Relaxed surfaces of GaAlAs2 (R3m)

Miller indices refer to the conventional cell with roughly a = 4.0 Å, c = 19.6 Å. A slab's termination, or an adsorbate's site, needn't be the most stable one. Unless it was free, the lattice is the bulk crystal's, which may come from another functional.

A (11-20) slab (4 Al, 8 As and 4 Ga atoms), relaxed in RPBE:
16
Lattice="7.0847 0 0 -2.3653 6.6842 0 0 0 20.0804" pbc="T T F"
As 2.375 0.834 6.728
As 4.733 4.156 6.714
Ga -2.148 6.52 7.447
Al 2.601 3.173 7.497
Al 3.396 0.103 8.888
Ga 5.775 3.422 8.889
As 5.771 0.905 9.071
As 1.068 4.275 9.076
As 2.25 0.933 11.004
As 4.589 4.247 11.009
Ga 6.958 0.08 11.191
Al 2.214 3.445 11.192
Ga -0.965 3.178 12.633
Al 1.418 6.515 12.584
As 5.915 0.814 13.366
As 1.192 4.177 13.353

A (11-20) slab with CO added as an adsorbate (4 Al, 8 As, 1 C, 4 Ga and 1 O atoms), relaxed in RPBE with the first 8 atoms held:
18
Lattice="7.0847 0 0 -2.3653 6.6842 0 0 0 20.0804" pbc="T T F"
As 2.375 0.834 5.478
As 4.733 4.156 5.464
Al 2.601 3.173 6.247
Ga -2.148 6.52 6.197
Al 3.396 0.103 7.638
Ga 5.775 3.422 7.639
As 5.771 0.905 7.821
As 1.068 4.275 7.826
As 2.259 0.927 9.744
As 4.592 4.251 9.766
Ga 6.962 0.088 9.934
Al 2.216 3.438 9.929
Ga -0.962 3.178 11.39
Al 1.32 6.587 11.491
As 5.938 0.813 12.113
As 1.203 4.155 12.096
C 2.816 0.509 13.316
O 2.497 0.739 14.389

A (11-20) slab with CO added as an adsorbate (4 Al, 8 As, 1 C, 4 Ga and 1 O atoms), relaxed in RPBE with the first 8 atoms held:
18
Lattice="7.0847 0 0 -2.3653 6.6842 0 0 0 20.0804" pbc="T T F"
As 2.375 0.834 5.478
As 4.733 4.156 5.464
Al 2.601 3.173 6.247
Ga -2.148 6.52 6.197
Al 3.396 0.103 7.638
Ga 5.775 3.422 7.639
As 5.771 0.905 7.821
As 1.068 4.275 7.826
As 4.598 4.243 9.747
As 2.248 0.931 9.757
Ga 6.953 0.074 9.936
Al 2.222 3.447 9.932
Al 1.421 6.513 11.331
Ga -1.032 3.229 11.487
As 5.918 0.8 12.111
As 1.212 4.179 12.095
C 5.074 3.917 13.513
O 4.857 4.05 14.624
